Relaxed structures: CuGePS

Shear strain was applied to CuGePS between [0001] and [1-100]. The strain is the decrease of the right angle between them, in hundredths of a radian. Indices refer to the conventional cell of the ordered crystal (R3m). Only the atoms relaxed in the strained cells.

CuGePS (R3m), relaxed in PBEsol:
{"group": "R3m", "cell": {"a": 3.734, "c": 18.327}, "sites": [["Cu", "3a", 0, 0, 0.0009], ["Ge", "3a", 0, 0, 0.4918], ["P", "3a", 0, 0, 0.8798], ["S", "3a", 0, 0, 0.3704]]}

CuGePS (R3m), relaxed in HSE06:
{"group": "R3m", "cell": {"a": 3.759, "c": 18.553}, "sites": [["Cu", "3a", 0, 0, 0.9998], ["Ge", "3a", 0, 0, 0.4916], ["P", "3a", 0, 0, 0.878], ["S", "3a", 0, 0, 0.3735]]}

CuGePS (R3m), +1.5% shear strain between [0001] and [1-100], relaxed in r2SCAN:
{"group": "Cm", "cell": {"a": 6.491, "b": 3.747, "c": 6.493, "beta": 108.6}, "sites": [["Cu", "2a", 0.4999, 0.5, 0.002], ["Ge", "2a", 0.0075, 0.5, 0.5238], ["P", "2a", 0.1218, 0, 0.3626], ["S", "2a", 0.1278, 0.5, 0.8829]]}

CuGePS (R3m), +1.5% shear strain between [0001] and [1-100], relaxed in PBEsol:
{"group": "Cm", "cell": {"a": 6.467, "b": 3.734, "c": 6.448, "beta": 108.67}, "sites": [["Cu", "2a", 0.4982, 0.5, 0.9973], ["Ge", "2a", 0.0078, 0.5, 0.5246], ["P", "2a", 0.1213, 0, 0.3607], ["S", "2a", 0.1298, 0.5, 0.8888]]}

CuGePS (R3m), +1.5% shear strain between [0001] and [1-100], relaxed in HSE06:
{"group": "Cm", "cell": {"a": 6.51, "b": 3.759, "c": 6.525, "beta": 108.56}, "sites": [["Cu", "2a", 0.4993, 0.5, 0.0007], ["Ge", "2a", 0.0081, 0.5, 0.5251], ["P", "2a", 0.1232, 0, 0.3661], ["S", "2a", 0.1265, 0.5, 0.8795]]}

CuGePS (R3m), +3% shear strain between [0001] and [1-100], relaxed in r2SCAN:
{"group": "Cm", "cell": {"a": 6.491, "b": 3.747, "c": 6.463, "beta": 107.83}, "sites": [["Cu", "2a", 0.4991, 0.5, 0.002], ["Ge", "2a", 0.0072, 0.5, 0.5238], ["P", "2a", 0.1228, 0, 0.3626], ["S", "2a", 0.128, 0.5, 0.8829]]}

CuGePS (R3m), +3% shear strain between [0001] and [1-100], relaxed in PBEsol:
{"group": "Cm", "cell": {"a": 6.468, "b": 3.734, "c": 6.418, "beta": 107.9}, "sites": [["Cu", "2a", 0.4973, 0.5, 0.9973], ["Ge", "2a", 0.0074, 0.5, 0.5246], ["P", "2a", 0.1224, 0, 0.3606], ["S", "2a", 0.1301, 0.5, 0.8888]]}

CuGePS (R3m), +3% shear strain between [0001] and [1-100], relaxed in HSE06:
{"group": "Cm", "cell": {"a": 6.511, "b": 3.759, "c": 6.494, "beta": 107.79}, "sites": [["Cu", "2a", 0.4983, 0.5, 0.0007], ["Ge", "2a", 0.0079, 0.5, 0.5251], ["P", "2a", 0.1245, 0, 0.366], ["S", "2a", 0.1264, 0.5, 0.8794]]}

CuGePS (R3m), +4.5% shear strain between [0001] and [1-100], relaxed in r2SCAN:
{"group": "Cm", "cell": {"a": 6.492, "b": 3.747, "c": 6.433, "beta": 107.06}, "sites": [["Cu", "2a", 0.4986, 0.5, 0.0019], ["Ge", "2a", 0.0066, 0.5, 0.5239], ["P", "2a", 0.1235, 0, 0.3626], ["S", "2a", 0.1285, 0.5, 0.8829]]}

CuGePS (R3m), +4.5% shear strain between [0001] and [1-100], relaxed in PBEsol:
{"group": "Cm", "cell": {"a": 6.468, "b": 3.734, "c": 6.388, "beta": 107.13}, "sites": [["Cu", "2a", 0.4964, 0.5, 0.9972], ["Ge", "2a", 0.007, 0.5, 0.5247], ["P", "2a", 0.1234, 0, 0.3606], ["S", "2a", 0.1303, 0.5, 0.8888]]}

CuGePS (R3m), +4.5% shear strain between [0001] and [1-100], relaxed in HSE06:
{"group": "Cm", "cell": {"a": 6.512, "b": 3.759, "c": 6.464, "beta": 107.02}, "sites": [["Cu", "2a", 0.4973, 0.5, 0.0007], ["Ge", "2a", 0.0078, 0.5, 0.5251], ["P", "2a", 0.1257, 0, 0.366], ["S", "2a", 0.1263, 0.5, 0.8794]]}
